Relaxed structures from a DFT study of N on O's site in amorphous Ga-Zn oxide (Ga:Zn = 1:1)

They can include metastable forms and reference structures, such as a clean host or a free molecule. Learned potentials proposed many of the starting structures, and made any amorphous part.

A periodic cell (Ga36NO89Zn36, charge +1), relaxed in r2SCAN:
162
Lattice="12.7133 0 0 0 12.7133 0 0 0 12.7133" pbc="T T T"
Ga 1.412 5.378 0.044
Zn 3.638 9.036 0.025
Zn 2.512 12.266 0.066
O 2.899 1.558 0.213
O 9.739 3.529 0.442
Ga 4.489 6.086 0.375
Ga 6.882 9.316 0.394
O 8.012 10.769 0.467
O 5.185 9.947 0.599
Zn 4.914 1.808 0.816
O 12.582 9.198 0.757
O 3.039 5.055 0.896
O 0.404 6.605 0.928
O 5.711 12.649 0.882
Ga 1.44 2.413 0.986
Ga 7.605 12.514 0.99
O 7.107 2.519 1.053
Zn 12.343 12.359 1.196
Ga 6.453 4.168 1.405
O 10.745 11.28 1.38
O 3.023 8.238 1.692
O 0.208 1.322 1.776
Zn 9.354 8.121 1.8
O 7.473 8.227 1.759
Zn 9.703 4.678 1.93
Zn 1.196 8.076 1.895
Ga 4.912 11.233 1.911
O 3.079 11.561 1.948
O 4.926 3.347 2.147
O 5.165 6.355 2.138
O 10.276 6.462 2.253
Ga 11.75 9.852 2.336
O 8.218 0.008 2.681
O 2.034 3.016 2.659
O 7.631 4.896 2.69
Ga 3.297 4.327 2.759
Zn 6.934 6.779 2.843
O 0.145 11.216 2.853
Ga 3.851 7.343 3.03
Zn 9.599 11.45 3.026
O 10.043 9.428 3.125
O 12.555 8.254 3.346
O 6.011 10.777 3.305
Ga 1.863 11.281 3.388
O 5.144 0.797 3.64
Zn 0.969 1.597 3.575
O 2.785 5.946 3.567
Ga 11.518 6.703 3.571
O 9.987 3.67 3.703
Ga 5.436 2.561 3.827
O 12.504 5.187 3.903
Zn 6.808 12.459 3.955
Ga 8.232 3.907 4.181
O 4.62 8.343 4.327
Zn 6.383 9.202 4.332
O 2.062 9.652 4.266
O 1.853 0.093 4.497
O 4.211 3.744 4.485
O 7.119 2.539 4.621
O 7.596 7.533 4.58
Ga 11.582 3.808 4.651
Zn 3.764 0.326 4.819
Zn 9.47 8.458 4.761
O 10.133 11.964 4.834
Zn 10.908 0.848 4.91
N 12.323 2.062 4.919
Zn 1.444 5.688 4.868
Zn 0.467 8.857 5.145
O 10.755 7.085 5.217
Ga 3.575 9.553 5.261
O 3.921 11.288 5.626
O 8.313 4.81 5.805
O 7.074 12.405 5.927
O 1.737 4.185 6.004
Ga 3.344 3.385 6.053
Ga 7.513 6.517 6.135
O 0.907 7.088 6.191
O 9.388 9.625 6.24
Zn 10.967 10.819 6.18
Zn 7.603 1.51 6.338
O 0.086 1.751 6.324
O 6.244 9.632 6.294
O 3.453 1.55 6.389
O 11.297 4.378 6.484
O 12.678 10.078 6.499
Zn 1.724 0.493 6.61
O 9.612 1.954 6.747
Zn 8.082 10.938 6.656
Zn 5.47 11.507 6.664
Zn 11.635 6.415 6.76
O 5.724 6.638 6.843
Ga 9.556 3.867 6.921
O 3.5 8.592 6.902
Zn 0.385 3.511 7.162
Ga 5.346 8.428 7.344
O 4.463 3.89 7.435
Ga 2.163 7.446 7.5
O 8.396 6.977 7.631
O 10.557 11.876 7.871
O 6.752 2.095 7.965
Zn 9.004 8.73 8.003
Zn 4.852 2.069 8.063
Ga 4.885 5.504 8.081
Zn 0.919 10.378 8.124
Ga 10.428 0.96 8.208
O 1.909 12.052 8.258
O 3.127 6.163 8.49
O 8.025 10.377 8.543
O 5.019 11.433 8.526
O 8.887 4.069 8.575
O 11.688 6.348 8.712
O 1.225 8.407 8.782
O 1.01 3.9 8.912
O 10.708 9.059 8.899
O 12.031 1.293 9.014
Zn 7.845 5.726 9.055
O 5.618 8.743 9.132
Ga 7.968 2.581 9.244
O 3.65 1.315 9.256
Ga 12.152 8.023 9.315
Ga 3.505 12.201 9.26
Ga 6.4 10.449 9.367
Ga 10.845 10.825 9.365
O 9.009 1.042 9.454
O 5.958 5.59 9.587
Ga 2.364 4.868 9.691
O 12.658 10.88 9.889
Ga 0.027 2.731 9.964
Ga 10.782 5.439 10.122
Zn 0.602 12.707 10.072
O 9.146 6.24 10.306
O 11.228 3.655 10.417
O 3.599 3.849 10.547
Zn 5.729 7.401 10.577
Zn 2.068 7.781 10.734
O 6.808 11.722 10.664
Ga 8.504 12.442 10.696
O 1.302 1.662 10.771
O 7.537 3.208 10.886
O 9.914 11.29 10.86
Ga 3.228 2.019 10.965
Zn 5.608 3.842 11.02
O 1.645 5.961 10.993
O 12.505 8.373 11.076
O 3.577 12.047 11.117
Zn 8.85 7.611 11.483
O 7.13 8.389 11.528
O 2.25 9.462 11.525
Zn 5.381 12.674 11.52
O 5.085 1.922 11.563
O 11.328 5.903 11.833
O 4.202 7.321 11.781
Ga 0.52 10.057 11.755
O 8.475 0.7 12.295
O 0.669 11.818 12.318
Ga 8.346 2.564 12.43
Zn 11.413 3.999 12.4
O 5.927 5.022 12.595
Ga 11.806 7.511 12.607
Zn 9.856 10.439 12.61
O 0.592 3.725 12.708
O 10.085 8.43 12.692

A periodic cell (Ga36NO89Zn36, charge +1), relaxed in HSE06:
162
Lattice="12.7133 0 0 0 12.7133 0 0 0 12.7133" pbc="T T T"
O 0.592 3.74 0.025
Ga 1.422 5.381 0.045
Zn 3.647 8.998 0.039
Zn 2.523 12.268 0.071
O 2.891 1.557 0.218
O 9.746 3.52 0.439
Ga 4.503 6.07 0.383
Ga 6.889 9.301 0.383
O 8.008 10.76 0.453
O 5.194 9.931 0.587
O 12.579 9.207 0.741
Zn 4.912 1.792 0.822
O 3.044 5.057 0.901
O 0.416 6.62 0.907
O 5.712 12.634 0.876
Ga 1.441 2.419 0.994
Ga 7.604 12.498 0.988
O 7.115 2.513 1.052
Zn 12.338 12.365 1.197
Ga 6.462 4.152 1.409
O 10.747 11.28 1.377
O 3.021 8.248 1.722
O 7.494 8.193 1.72
O 0.201 1.33 1.763
Zn 9.373 8.114 1.792
Zn 9.707 4.655 1.943
Zn 1.192 8.081 1.888
Ga 4.919 11.211 1.896
O 3.089 11.549 1.941
O 4.935 3.342 2.147
O 5.171 6.358 2.139
O 10.275 6.446 2.263
Ga 11.752 9.852 2.326
O 2.036 3.009 2.664
O 7.635 4.882 2.693
O 8.21 12.705 2.675
Ga 3.3 4.316 2.756
Zn 6.945 6.775 2.834
O 0.171 11.203 2.81
Ga 3.856 7.33 3.032
Zn 9.628 11.476 3.034
O 10.055 9.425 3.115
O 12.553 8.258 3.337
O 6.019 10.758 3.282
Ga 1.871 11.281 3.382
O 5.151 0.807 3.637
Zn 0.93 1.593 3.574
O 2.797 5.933 3.564
Ga 11.515 6.713 3.57
O 9.987 3.653 3.724
Ga 5.447 2.563 3.824
O 12.498 5.201 3.913
Zn 6.794 12.442 3.945
Ga 8.234 3.913 4.189
O 4.603 8.337 4.332
Zn 6.358 9.2 4.35
O 2.05 9.67 4.285
O 1.853 0.096 4.478
O 4.223 3.743 4.475
O 7.119 2.553 4.63
O 7.59 7.531 4.579
Ga 11.59 3.817 4.657
Zn 3.759 0.336 4.803
Zn 9.47 8.464 4.759
O 10.166 11.988 4.828
Zn 1.449 5.694 4.859
Zn 10.817 0.933 5.002
N 12.318 2.074 4.951
Zn 0.463 8.858 5.15
O 10.764 7.101 5.214
Ga 3.567 9.553 5.261
O 3.954 11.284 5.569
O 8.318 4.815 5.807
O 7.068 12.4 5.92
Ga 3.36 3.398 6.041
O 1.763 4.208 6.007
Ga 7.506 6.522 6.133
O 0.919 7.09 6.192
O 9.378 9.635 6.231
Zn 10.957 10.833 6.18
Zn 7.572 1.506 6.342
O 0.112 1.782 6.312
O 6.236 9.628 6.304
O 3.461 1.566 6.372
O 11.291 4.383 6.487
O 12.648 10.054 6.516
Zn 1.736 0.496 6.596
O 9.628 1.942 6.749
Zn 8.071 10.938 6.666
Zn 5.458 11.498 6.665
Zn 11.647 6.418 6.75
O 5.721 6.645 6.845
Ga 9.557 3.862 6.919
O 3.498 8.595 6.9
Zn 0.407 3.538 7.149
Ga 5.339 8.429 7.35
O 4.476 3.902 7.42
Ga 2.166 7.45 7.502
O 8.382 6.986 7.626
O 10.548 11.879 7.882
O 6.736 2.078 7.973
Zn 9.005 8.739 7.992
Zn 4.829 2.078 8.054
Ga 4.887 5.509 8.082
Zn 0.915 10.41 8.116
Ga 10.417 0.951 8.246
O 1.96 12.024 8.18
O 3.126 6.16 8.485
O 8.009 10.374 8.543
O 5.017 11.453 8.527
O 8.863 4.044 8.558
O 11.696 6.367 8.708
O 1.23 8.408 8.781
O 1.022 3.897 8.909
O 10.702 9.064 8.91
Zn 7.86 5.722 9.049
O 11.998 1.268 9.085
O 5.599 8.758 9.132
Ga 7.948 2.571 9.245
Ga 3.484 12.209 9.243
O 3.642 1.319 9.261
Ga 12.154 8.043 9.301
Ga 6.386 10.46 9.358
Ga 10.845 10.826 9.367
O 8.985 1.035 9.457
O 5.965 5.602 9.576
Ga 2.37 4.868 9.693
Ga 0.033 2.731 9.946
O 12.656 10.88 9.893
Ga 10.807 5.457 10.12
O 9.165 6.232 10.295
Zn 0.513 12.707 10.285
O 11.251 3.677 10.401
O 3.603 3.842 10.538
Zn 5.727 7.408 10.573
Zn 2.042 7.79 10.712
O 6.803 11.722 10.66
Ga 8.495 12.435 10.705
O 1.295 1.69 10.793
O 7.535 3.186 10.89
O 9.918 11.3 10.859
Ga 3.226 2.018 10.967
Zn 5.608 3.83 11.037
O 1.666 5.958 10.997
O 12.515 8.37 11.063
O 3.556 12.055 11.101
Zn 8.853 7.592 11.485
O 7.14 8.376 11.521
Zn 5.365 12.665 11.511
O 5.073 1.915 11.572
O 2.249 9.45 11.551
O 11.333 5.908 11.832
O 4.22 7.305 11.798
Ga 0.528 10.043 11.759
O 8.475 0.691 12.3
O 0.659 11.829 12.288
Ga 8.352 2.554 12.434
Zn 11.416 3.999 12.383
O 5.933 5.007 12.608
Ga 11.815 7.513 12.592
Zn 9.852 10.436 12.609
O 10.097 8.424 12.682

A periodic cell (Ga36O90Zn36), relaxed in r2SCAN:
162
Lattice="12.7133 0 0 0 12.7133 0 0 0 12.7133" pbc="T T T"
Zn 3.656 9.003 0.046
Zn 2.625 12.277 0.191
O 3.014 1.536 0.367
O 9.616 3.604 0.427
Ga 4.46 6.07 0.375
Ga 6.89 9.278 0.399
O 8.023 10.731 0.466
O 5.195 9.908 0.638
O 12.525 9.175 0.78
Zn 4.996 1.805 0.871
O 2.968 5.092 0.884
O 0.396 6.58 0.897
O 5.782 12.604 0.899
Ga 1.465 2.383 0.964
O 7.004 2.542 1.048
Ga 7.675 12.461 1.025
Zn 12.356 12.336 1.228
Ga 6.434 4.226 1.444
O 10.746 11.323 1.426
O 0.24 1.285 1.742
O 2.99 8.285 1.732
O 7.455 8.284 1.839
Zn 9.567 4.87 1.858
Zn 1.173 8.027 1.888
Zn 9.335 8.266 1.859
Ga 4.957 11.214 1.93
O 3.131 11.551 2.031
O 4.839 3.492 2.139
O 5.142 6.432 2.115
O 10.331 6.618 2.178
Ga 11.754 9.864 2.381
O 1.889 3.075 2.646
O 8.275 0.017 2.712
Ga 3.161 4.367 2.748
O 7.614 4.934 2.699
Zn 6.942 6.782 2.868
O 0.18 11.211 2.857
Ga 3.826 7.365 3.053
O 10.057 9.541 3.192
Zn 9.809 11.683 3.21
O 12.589 8.316 3.356
O 5.981 10.841 3.39
Ga 1.874 11.255 3.424
O 5.151 0.877 3.466
O 9.976 3.922 3.517
Zn 0.852 1.601 3.595
O 2.753 5.976 3.624
Ga 11.515 6.788 3.568
Ga 5.271 2.672 3.775
O 12.559 5.305 3.826
Zn 6.81 12.548 3.924
Ga 8.319 3.821 4.309
O 4.618 8.383 4.327
Zn 6.403 9.229 4.331
Ga 11.548 3.929 4.447
O 2.078 9.685 4.377
O 1.854 0.103 4.519
O 3.921 3.65 4.492
Zn 3.783 0.387 4.593
O 6.866 2.74 4.57
O 7.611 7.639 4.59
O 12.207 2.277 4.757
Zn 9.475 8.573 4.814
Zn 1.439 5.556 4.96
O 10.396 12.197 4.966
O 10.823 7.255 5.223
Zn 0.47 8.831 5.203
Ga 3.621 9.569 5.33
Zn 10.729 1.25 5.484
O 9.135 2.446 5.687
O 3.858 11.378 5.681
O 8.322 4.951 5.796
O 7.049 12.483 5.9
Ga 3.191 3.239 6.119
O 1.546 3.982 6.096
Ga 7.513 6.563 6.113
Zn 7.393 1.69 6.2
O 0.937 7.046 6.205
Zn 11.108 10.954 6.247
O 11.273 4.541 6.283
O 6.136 9.667 6.29
O 9.455 9.792 6.26
O 3.572 1.417 6.368
O 0.031 10.05 6.593
Zn 2.351 12.516 6.571
Zn 11.639 6.44 6.745
Zn 8.181 11.134 6.662
Zn 5.497 11.545 6.673
O 5.694 6.626 6.824
Ga 9.665 3.789 6.853
O 3.504 8.594 6.957
Zn 0.042 3.356 7.151
O 11.141 2.164 7.385
O 4.383 3.82 7.423
Ga 5.366 8.408 7.373
Ga 2.174 7.414 7.518
O 8.299 7.125 7.643
O 6.739 2.069 7.964
Ga 4.876 5.44 8.034
Zn 9.051 8.826 7.975
O 10.781 11.891 8.04
Zn 4.842 2 8.059
Zn 0.936 10.263 8.277
O 2.1 11.776 8.299
O 8.907 4.014 8.482
O 3.111 6.083 8.459
O 8.061 10.47 8.507
O 5.079 11.44 8.545
Ga 10.731 0.918 8.644
O 11.674 6.288 8.715
O 1.233 8.301 8.846
O 1.01 3.664 8.89
Zn 7.882 5.713 8.946
O 10.737 9.021 8.959
Ga 7.991 2.559 9.203
O 5.679 8.74 9.152
O 3.689 1.226 9.297
O 9.017 1.01 9.43
Ga 12.153 7.93 9.376
Ga 6.45 10.457 9.352
Ga 3.566 12.111 9.385
O 5.979 5.558 9.526
Ga 10.946 10.765 9.481
Ga 2.333 4.74 9.609
O 11.965 1.04 9.948
Ga 10.772 5.383 10.135
O 0.026 10.771 10.059
Ga 0.124 2.668 10.186
O 9.126 6.176 10.277
O 11.275 3.633 10.436
O 3.649 3.831 10.497
Zn 5.74 7.348 10.561
O 6.852 11.691 10.691
Ga 8.536 12.435 10.713
Zn 0.611 12.613 10.676
O 7.539 3.181 10.846
Zn 2.134 7.656 10.752
O 1.604 5.843 10.92
O 9.94 11.276 10.913
O 1.486 1.668 10.982
Ga 3.338 2.014 10.987
Zn 5.644 3.866 10.99
O 12.495 8.252 11.136
O 3.656 11.959 11.228
Zn 8.853 7.533 11.482
O 2.261 9.349 11.544
O 5.139 1.904 11.584
O 7.121 8.293 11.576
Zn 5.452 12.658 11.573
O 4.173 7.284 11.746
Ga 0.545 9.921 11.815
O 11.233 5.861 11.881
O 8.47 0.703 12.318
Ga 8.273 2.568 12.44
Zn 11.332 3.95 12.434
O 0.79 11.709 12.441
O 5.909 5.031 12.59
O 0.542 3.668 12.671
Ga 1.35 5.333 12.7
Ga 11.721 7.458 12.668
O 10.032 8.431 12.694
Zn 9.88 10.433 12.663

A periodic cell (Ga36NO89Zn36, net moment 1 μB), relaxed in r2SCAN:
162
Lattice="12.7133 0 0 0 12.7133 0 0 0 12.7133" pbc="T T T"
Zn 3.659 8.986 0.047
O 2.933 1.503 0.103
Zn 2.647 12.151 0.107
Ga 6.921 9.32 0.237
O 9.669 3.561 0.434
Ga 4.458 6.05 0.391
O 5.237 9.858 0.606
O 8.03 10.739 0.578
O 12.504 9.094 0.716
Zn 4.999 1.793 0.831
Ga 1.425 2.344 0.786
O 2.982 5.003 0.812
O 0.382 6.445 0.798
O 5.792 12.634 1
O 7.031 2.516 1.073
Zn 12.351 12.303 1.095
Ga 7.697 12.485 1.136
O 7.516 7.93 1.277
O 10.72 11.348 1.441
O 0.115 1.326 1.489
Ga 6.365 4.157 1.489
O 2.969 8.106 1.652
Zn 9.33 8.24 1.688
Zn 9.562 4.87 1.817
Zn 1.133 7.922 1.816
O 3.162 11.352 1.831
Ga 4.987 11.153 1.906
O 10.38 6.616 2.011
O 5.125 6.336 2.147
O 4.803 3.307 2.19
Ga 11.741 9.84 2.313
O 1.771 3.118 2.412
Ga 3.127 4.273 2.707
O 7.581 4.914 2.659
Zn 6.947 6.813 2.709
O 0.215 11.162 2.675
O 8.215 0.002 2.85
Ga 3.804 7.306 3.057
O 10.021 9.461 3.069
Ga 1.912 11.281 3.248
Zn 9.825 11.722 3.24
O 12.581 8.3 3.31
O 6.048 10.759 3.321
Zn 0.787 1.578 3.379
O 9.902 3.96 3.508
Ga 11.457 6.803 3.493
O 2.756 5.886 3.595
O 12.487 5.325 3.779
Ga 5.144 2.46 3.884
O 1.948 0.207 4.004
O 4.959 0.682 4.02
Zn 6.696 12.471 4.06
Ga 8.213 3.768 4.184
O 4.541 8.391 4.308
O 2.043 9.746 4.301
Ga 11.498 3.932 4.416
O 7.585 7.646 4.42
Zn 6.332 9.217 4.368
N 12.114 2.196 4.507
O 6.836 2.63 4.525
O 3.746 3.478 4.473
Zn 9.464 8.612 4.742
Zn 1.365 5.599 4.877
O 10.408 12.165 4.998
O 10.713 7.194 5.135
Zn 0.476 8.885 5.149
Zn 3.408 0.286 5.196
Ga 3.529 9.594 5.317
Zn 10.819 1.22 5.567
O 8.166 4.915 5.671
O 9.172 2.425 5.79
O 3.903 11.266 5.883
Ga 7.46 6.584 5.953
Ga 3.02 3.292 6.139
O 1.417 4.119 6.122
O 0.904 7.082 6.134
O 7.062 12.399 6.055
Zn 7.463 1.599 6.201
O 11.2 4.517 6.269
O 6.287 9.575 6.303
O 9.491 9.739 6.256
Zn 11.115 10.957 6.288
Zn 11.62 6.447 6.649
O 2.96 1.533 6.674
Ga 9.474 3.986 6.712
O 5.683 6.586 6.689
O 12.698 9.951 6.654
Zn 8.15 10.993 6.775
Zn 5.527 11.409 6.832
O 3.488 8.541 6.905
Zn 12.691 3.423 7.233
O 4.418 3.789 7.297
Ga 5.341 8.366 7.293
O 11.51 1.889 7.382
O 8.369 7.004 7.457
Ga 2.156 7.371 7.455
Ga 4.906 5.418 7.923
Zn 9.102 8.676 7.902
O 6.894 2.224 7.961
O 10.823 11.845 8.115
Zn 5.033 2.199 8.211
Zn 0.974 10.327 8.235
O 3.138 6.023 8.346
Zn 2.243 1.052 8.356
O 9.031 4.125 8.472
O 11.659 6.281 8.615
O 8.173 10.271 8.603
Ga 10.891 0.875 8.745
O 5.198 11.004 8.696
O 1.251 8.271 8.794
O 2.07 11.803 8.837
O 1.026 3.688 8.914
Zn 7.841 5.759 8.859
O 5.763 8.465 9.04
O 10.63 8.875 9.11
Ga 8.174 2.627 9.206
O 4.091 0.963 9.259
Ga 12.173 7.899 9.328
O 5.986 5.467 9.448
O 9.135 1.052 9.457
Ga 2.433 4.697 9.542
Ga 10.84 10.654 9.5
Ga 3.802 11.792 9.524
Ga 6.657 10.101 9.614
Ga 10.663 5.363 9.968
O 12.64 10.595 10.038
O 11.99 1.034 10.194
O 9.062 6.276 10.196
O 1.743 1.516 10.286
Ga 0.169 2.697 10.275
O 11.216 3.61 10.267
O 3.782 3.665 10.266
Zn 5.725 7.259 10.504
Zn 0.699 12.441 10.471
Zn 2.051 7.68 10.681
O 6.96 11.686 10.672
Ga 8.595 12.495 10.739
O 7.634 3.196 10.849
Ga 3.492 1.885 10.925
O 1.819 5.814 10.876
Zn 5.73 3.849 10.96
O 9.956 11.302 10.95
O 12.629 8.099 11.092
Zn 8.896 7.835 11.165
O 7.149 8.753 11.17
O 3.869 11.883 11.342
O 2.293 9.347 11.511
O 5.251 1.873 11.595
Zn 5.632 12.626 11.635
O 11.224 5.817 11.713
O 4.328 7.298 11.794
Ga 0.537 9.859 11.77
O 0.606 3.521 12.216
Zn 11.265 3.939 12.246
O 0.809 11.677 12.32
O 8.481 0.696 12.383
Ga 8.294 2.56 12.468
O 10.069 8.475 12.521
O 5.857 4.933 12.612
Ga 1.389 5.255 12.586
Ga 11.697 7.373 12.585
Zn 9.87 10.471 12.681

A periodic cell (Ga36NO89Zn36, net moment 1 μB), relaxed in HSE06:
162
Lattice="12.7133 0 0 0 12.7133 0 0 0 12.7133" pbc="T T T"
O 2.92 1.507 0.092
Zn 3.663 8.956 0.061
Zn 2.653 12.155 0.109
Ga 6.917 9.314 0.242
O 9.666 3.557 0.422
Ga 4.467 6.037 0.402
O 5.236 9.854 0.606
O 8.026 10.733 0.571
O 12.502 9.1 0.701
Zn 4.998 1.784 0.831
Ga 1.421 2.347 0.782
O 2.983 5.008 0.82
O 0.387 6.456 0.784
O 5.794 12.625 0.995
O 7.035 2.508 1.065
Zn 12.356 12.305 1.091
Ga 7.695 12.475 1.128
O 7.52 7.927 1.277
O 10.724 11.346 1.438
O 0.114 1.331 1.481
Ga 6.371 4.139 1.492
O 2.966 8.111 1.678
Zn 9.339 8.219 1.686
Zn 9.56 4.845 1.829
Zn 1.128 7.929 1.81
O 3.166 11.368 1.841
Ga 4.985 11.147 1.9
O 10.364 6.593 2.042
O 4.811 3.3 2.192
O 5.123 6.337 2.154
Ga 11.741 9.839 2.303
O 1.787 3.11 2.405
Ga 3.134 4.266 2.706
O 7.574 4.902 2.661
Zn 6.95 6.804 2.706
O 0.228 11.148 2.651
O 8.206 12.702 2.839
Ga 3.801 7.294 3.064
O 10.033 9.446 3.056
Zn 9.836 11.749 3.231
O 12.579 8.301 3.303
O 6.036 10.746 3.315
Ga 1.91 11.28 3.251
Zn 0.796 1.579 3.371
O 9.891 3.937 3.519
Ga 11.456 6.81 3.498
O 2.765 5.87 3.601
O 12.474 5.329 3.795
Ga 5.152 2.461 3.885
O 1.929 0.195 4.026
O 4.96 0.69 4.011
Zn 6.685 12.454 4.052
Ga 8.204 3.773 4.192
O 4.527 8.381 4.317
O 2.044 9.752 4.304
Ga 11.484 3.938 4.422
O 7.575 7.642 4.425
Zn 6.312 9.209 4.377
N 12.115 2.21 4.502
O 6.835 2.635 4.531
O 3.757 3.475 4.471
Zn 9.469 8.614 4.736
Zn 1.365 5.588 4.877
O 10.45 12.17 4.979
O 10.725 7.207 5.141
Zn 0.482 8.884 5.148
Zn 3.41 0.288 5.186
Ga 3.525 9.592 5.317
Zn 10.825 1.224 5.574
O 8.165 4.921 5.672
O 9.171 2.42 5.802
O 3.902 11.263 5.869
Ga 7.453 6.587 5.958
O 7.056 12.389 6.044
Ga 3.039 3.302 6.137
O 1.427 4.101 6.117
O 0.916 7.077 6.136
Zn 7.465 1.587 6.201
O 9.483 9.749 6.243
O 11.189 4.514 6.274
O 6.275 9.574 6.309
Zn 11.109 10.961 6.295
Zn 11.63 6.44 6.645
O 12.706 9.965 6.642
O 3.03 1.547 6.689
Ga 9.463 3.981 6.711
O 5.682 6.596 6.704
Zn 8.129 10.978 6.778
Zn 5.515 11.408 6.83
O 3.487 8.544 6.904
Zn 12.694 3.429 7.236
O 4.42 3.813 7.3
Ga 5.335 8.371 7.304
O 11.531 1.882 7.388
O 8.353 7.013 7.459
Ga 2.162 7.374 7.456
Ga 4.907 5.431 7.937
Zn 9.108 8.683 7.891
O 6.873 2.173 7.964
O 10.827 11.857 8.123
Zn 5.005 2.183 8.166
Zn 0.975 10.342 8.224
Zn 2.255 1.045 8.35
O 3.137 6.03 8.353
O 8.991 4.097 8.456
O 11.664 6.299 8.619
O 8.155 10.261 8.599
Ga 10.889 0.884 8.748
O 5.197 11.029 8.7
O 1.255 8.277 8.785
O 2.075 11.811 8.831
O 1.028 3.706 8.919
Zn 7.859 5.75 8.862
O 5.725 8.491 9.054
O 10.657 8.903 9.064
Ga 8.148 2.606 9.198
O 4.086 0.969 9.273
Ga 12.178 7.921 9.311
O 5.99 5.486 9.45
O 9.134 1.049 9.46
Ga 10.853 10.665 9.5
Ga 3.8 11.803 9.528
Ga 2.435 4.706 9.551
Ga 6.646 10.11 9.61
Ga 10.693 5.39 9.984
O 12.648 10.606 10.038
O 11.987 1.053 10.193
O 9.083 6.277 10.192
O 1.738 1.53 10.276
Ga 0.172 2.709 10.268
O 11.231 3.635 10.263
O 3.777 3.672 10.272
Zn 5.72 7.269 10.508
Zn 0.693 12.458 10.475
Zn 2.032 7.688 10.666
O 6.963 11.683 10.671
Ga 8.596 12.489 10.737
O 7.624 3.172 10.845
Ga 3.485 1.895 10.922
O 1.83 5.819 10.886
O 9.953 11.294 10.944
Zn 5.728 3.843 10.972
O 12.624 8.115 11.074
Zn 8.871 7.801 11.207
O 7.142 8.739 11.179
O 3.869 11.876 11.34
O 2.292 9.334 11.53
O 5.238 1.872 11.601
Zn 5.628 12.626 11.629
O 11.228 5.827 11.727
O 4.34 7.284 11.816
Ga 0.549 9.87 11.766
O 0.611 3.532 12.221
Zn 11.266 3.942 12.242
O 0.815 11.682 12.312
O 8.479 0.688 12.379
Ga 8.296 2.551 12.462
O 10.074 8.466 12.525
O 5.861 4.922 12.626
Ga 1.397 5.259 12.589
Ga 11.713 7.389 12.568
Zn 9.866 10.469 12.681
